Relaxed crystal structures

Cu2CdSiSe3S (Pmn21), relaxed in r2SCAN:
{"group": "Pmn2_1", "cell": {"a": 7.913, "b": 6.758, "c": 6.45}, "sites": [["Cu", "4b", 0.2392, 0.3175, 0], ["Cd", "2a", 0, 0.8598, 1.0016], ["Si", "2a", 0, 0.1817, 0.5104], ["S", "2a", 0, 0.2065, 0.8444], ["Se", "2a", 0, 0.8548, 0.4123], ["Se", "4b", 0.2293, 0.3425, 0.3735]]}
